Relaxed structures: 4H SiC(11-20) on P3221 SiO2(10-10)

1 cell of SiC(11-20) on 2 of SiO2(10-10), with [1-100] along [0001]; the film is strained by +1.1% and −3.1% in the plane and +0.3% along its normal. The learned potential PET-MAD placed the film on the substrate, for up to three pairs of terminations. DFT then relaxed up to 6 Å on each side of the interface, with the rest of the substrate held and the rest of the film rigid, and the same atoms of each slab alone.

The strained slab of 4H SiC(11-20) alone (48 C and 48 Si atoms), relaxed in r2SCAN+rVV10:
96
Lattice="0 5.3827 0 -9.748 0 0 0 0 30.24" pbc="T T F"
C -7.653 0.063 6.598
C -2.778 0.08 6.598
C -5.192 1.862 6.691
C -0.318 3.663 6.691
Si -5.925 0.255 6.833
Si -1.051 5.269 6.834
Si -3.476 1.683 6.892
Si -8.35 3.842 6.892
Si -8.254 0.96 8.114
Si -3.38 4.566 8.114
C -0.354 0.968 8.164
C -7.651 2.74 8.184
Si -0.934 2.745 8.153
Si -5.808 2.78 8.153
C -2.778 2.786 8.184
C -5.228 4.557 8.164
C -7.676 0.076 9.715
Si -5.825 0.086 9.734
C -2.802 0.067 9.714
Si -0.951 0.057 9.735
C -5.243 1.878 9.732
Si -3.39 1.864 9.741
C -0.369 3.648 9.732
Si -8.264 3.662 9.741
Si -8.259 0.969 11.26
C -0.367 0.973 11.265
C -7.669 2.76 11.272
Si -5.82 2.762 11.269
C -2.794 2.766 11.272
Si -0.946 2.764 11.269
C -5.241 4.553 11.264
Si -3.386 4.558 11.26
C -7.672 0.072 12.808
Si -5.821 0.069 12.807
C -2.798 0.071 12.808
Si -0.946 0.075 12.808
C -5.243 1.857 12.807
Si -3.387 1.861 12.808
Si -8.262 3.665 12.808
C -0.37 3.667 12.808
Si -8.262 0.974 14.349
C -0.37 0.975 14.349
C -7.672 2.764 14.349
Si -5.821 2.76 14.348
C -2.798 2.762 14.349
Si -0.946 2.766 14.349
C -5.243 4.549 14.348
Si -3.387 4.552 14.349
C -7.672 0.072 15.89
Si -5.821 0.069 15.889
C -2.798 0.071 15.89
Si -0.946 0.075 15.89
C -5.243 1.857 15.889
Si -3.387 1.861 15.89
Si -8.262 3.665 15.89
C -0.37 3.667 15.89
Si -8.262 0.974 17.431
C -0.37 0.975 17.431
C -7.672 2.764 17.431
Si -5.821 2.76 17.43
C -2.798 2.762 17.431
Si -0.946 2.766 17.431
C -5.243 4.549 17.43
Si -3.387 4.552 17.43
C -7.669 0.069 18.965
Si -5.818 0.073 18.968
C -2.795 0.075 18.965
Si -0.944 0.071 18.969
C -5.242 1.863 18.97
Si -3.386 1.864 18.975
Si -8.259 3.662 18.975
C -0.367 3.664 18.97
Si -8.263 0.972 20.488
C -0.37 0.959 20.51
C -7.674 2.766 20.522
Si -5.819 2.777 20.496
C -2.8 2.763 20.52
Si -0.945 2.75 20.496
C -5.245 4.569 20.509
Si -3.39 4.557 20.49
Si -0.937 0.047 22.085
C -7.653 0.051 22.052
Si -5.811 0.099 22.083
C -2.778 0.095 22.053
C -5.226 1.87 22.064
Si -3.382 1.871 22.109
Si -8.257 3.657 22.107
C -0.352 3.659 22.063
Si -8.357 1.161 23.336
Si -3.483 4.367 23.336
Si -1.06 2.557 23.371
Si -5.935 2.971 23.372
C -0.324 0.961 23.544
C -5.197 4.567 23.541
C -7.651 2.749 23.616
C -2.775 2.779 23.616

The interface (48 C, 60 O and 78 Si atoms), relaxed in r2SCAN+rVV10:
186
Lattice="0 5.3827 0 -9.748 0 0 0 0 51.84" pbc="T T F"
O -8.764 3.945 6.643
O -3.89 3.945 6.643
O -6.995 0.761 6.882
O -2.122 0.761 6.882
Si -8.28 5.165 7.433
Si -3.406 5.165 7.433
O -9.342 1.032 7.739
O -4.468 1.032 7.739
Si -5.91 1.584 7.65
Si -1.036 1.584 7.65
O -6.19 2.802 8.595
O -1.316 2.802 8.595
O -7.778 4.863 8.997
O -2.904 4.863 8.997
Si -7.112 3.586 9.692
Si -2.238 3.586 9.692
O -8.122 2.469 10.267
O -3.248 2.469 10.267
O -6.176 4.16 10.879
O -1.302 4.16 10.879
O -5.216 1.18 11.402
O -0.342 1.18 11.402
Si -8.619 1.802 11.646
Si -3.745 1.802 11.646
Si -6.179 0 11.947
Si -1.305 0 11.947
O -7.656 0.604 12.173
O -2.782 0.604 12.173
O -8.641 2.984 12.742
O -3.767 2.984 12.742
O -5.636 4.779 13.34
O -0.762 4.779 13.34
Si -9.575 3.588 13.908
Si -4.701 3.588 13.908
O -5.636 2.398 14.476
O -0.762 2.398 14.476
O -8.641 4.193 15.074
O -3.767 4.193 15.074
O -7.656 1.19 15.643
O -2.782 1.19 15.643
Si -6.179 1.794 15.868
Si -1.305 1.794 15.868
Si -8.616 0 16.168
Si -3.742 0 16.168
O -5.219 0.604 16.394
O -0.345 0.604 16.394
O -6.204 2.984 16.963
O -1.33 2.984 16.963
O -8.073 4.779 17.561
O -3.199 4.779 17.561
Si -7.138 3.588 18.129
Si -2.264 3.588 18.129
O -8.073 2.398 18.697
O -3.199 2.398 18.697
O -6.204 4.193 19.295
O -1.33 4.193 19.295
O -5.219 1.19 19.863
O -0.345 1.19 19.863
Si -8.616 1.794 20.089
Si -3.742 1.794 20.089
Si -6.179 0 20.389
Si -1.305 0 20.389
O -7.656 0.604 20.615
O -2.782 0.604 20.615
O -8.641 2.984 21.184
O -3.767 2.984 21.184
O -5.592 4.795 21.78
O -0.714 4.822 21.777
Si -9.621 3.561 22.325
Si -4.713 3.563 22.356
O -5.715 2.442 22.933
O -0.896 2.457 22.857
O -2.73 1.028 23.593
O -8.779 3.985 23.622
O -3.807 4.045 23.602
O -7.54 0.84 23.678
Si -6.23 1.606 24.205
Si -1.405 1.729 24.197
Si -3.62 0.018 24.456
Si -8.584 5.317 24.5
O -0.223 0.736 24.724
O -5.065 0.644 24.78
O -1.938 2.658 25.425
O -6.739 2.449 25.477
O -2.658 5.13 25.756
O -7.845 4.781 25.851
Si -7.648 3.271 26.491
Si -2.687 3.663 26.465
O -4.306 3.606 26.718
O -9.134 2.689 26.836
C -1.938 3.273 28.124
C -6.811 3.421 28.144
Si -4.987 3.193 28.161
Si -0.095 3.344 28.196
C -4.392 1.504 28.367
C -9.269 5.051 28.39
Si -2.676 1.602 28.477
Si -7.553 5.05 28.532
C -9.303 2.409 29.749
Si -7.454 2.455 29.728
C -4.427 4.174 29.718
Si -2.579 4.189 29.725
Si -4.98 0.578 29.782
C -1.958 0.579 29.801
Si -0.113 0.621 29.786
C -6.824 0.691 29.824
C -4.427 1.498 31.346
Si -2.583 1.507 31.344
C -6.855 3.336 31.289
Si -4.998 3.293 31.29
C -1.98 3.297 31.284
Si -0.124 3.316 31.302
C -9.304 5.111 31.358
Si -7.459 5.124 31.355
Si -7.446 2.422 32.849
C -4.428 4.204 32.846
Si -2.572 4.204 32.846
C -6.851 0.632 32.875
Si -5.003 0.616 32.871
C -1.979 0.613 32.87
Si -0.131 0.621 32.875
C -9.302 2.412 32.854
C -4.428 1.524 34.402
Si -2.571 1.522 34.402
C -6.856 3.311 34.402
Si -5.004 3.315 34.402
C -1.982 3.312 34.402
Si -0.13 3.309 34.401
C -9.301 5.097 34.401
Si -7.445 5.101 34.401
C -6.856 0.619 35.943
Si -5.004 0.624 35.943
C -1.982 0.621 35.943
Si -0.13 0.617 35.942
C -9.301 2.406 35.942
Si -7.445 2.409 35.943
C -4.428 4.215 35.943
Si -2.571 4.214 35.943
C -4.428 1.524 37.484
Si -2.571 1.522 37.484
C -6.856 3.311 37.484
Si -5.004 3.315 37.484
C -1.982 3.312 37.484
Si -0.13 3.309 37.483
C -9.301 5.097 37.483
Si -7.445 5.101 37.483
C -6.856 0.619 39.025
Si -5.004 0.624 39.025
C -1.982 0.621 39.025
Si -0.13 0.617 39.024
C -9.301 2.406 39.024
Si -7.445 2.409 39.024
C -4.428 4.215 39.025
Si -2.571 4.214 39.025
C -4.425 1.521 40.564
Si -2.569 1.519 40.569
C -6.853 3.315 40.559
Si -5.001 3.31 40.563
C -1.979 3.309 40.559
Si -0.128 3.313 40.562
C -9.299 5.103 40.564
Si -7.444 5.104 40.569
C -6.857 0.621 42.114
Si -5.003 0.608 42.09
C -1.983 0.623 42.115
Si -0.129 0.634 42.09
C -9.303 2.426 42.103
Si -7.448 2.414 42.084
C -4.428 4.199 42.104
Si -2.573 4.212 42.082
C -6.836 3.335 43.647
C -1.963 3.291 43.646
C -4.41 1.516 43.657
Si -2.567 1.514 43.701
Si -4.995 3.287 43.679
Si -0.121 3.339 43.676
C -9.283 5.11 43.658
Si -7.44 5.111 43.703
Si -7.54 2.224 44.93
Si -2.667 4.401 44.93
Si -5.117 0.414 44.965
Si -0.245 0.828 44.966
C -9.255 2.425 45.135
C -4.381 4.2 45.138
C -6.833 0.636 45.21
C -1.961 0.607 45.21
